Relaxed structures from a DFT study of gaseous SbHMe2; name: hydridodimethylantimony

They can include metastable forms and fragments. An ion may have rearranged or come apart. Learned potentials proposed many of the starting structures.

The neutral form of SbHMe2 (2 C, 7 H and 1 Sb atoms, singlet), relaxed in ωB97X-D3(BJ):
10
pbc="F F F"
Sb 1.067 0.726 -0.152
H 2.02 -0.647 0.192
C -0.249 0.436 1.52
H -1.107 1.102 1.416
H -0.596 -0.596 1.561
H 0.27 0.681 2.448
C -0.187 -0.299 -1.561
H -0.544 -1.241 -1.145
H 0.368 -0.496 -2.479
H -1.041 0.336 -1.801

The cation of SbHMe2 (2 C, 7 H and 1 Sb atoms, charge +1, doublet), relaxed in ωB97X-D3(BJ):
10
pbc="F F F"
Sb -0.973 0.123 -0.019
H -1.668 0.676 1.405
C -0.034 -1.722 0.37
H 0.726 -1.535 1.132
H 0.424 -2.086 -0.548
H -0.776 -2.428 0.737
C 0.404 1.568 -0.694
H 1.154 1.679 0.092
H 0.862 1.216 -1.617
H -0.119 2.509 -0.857
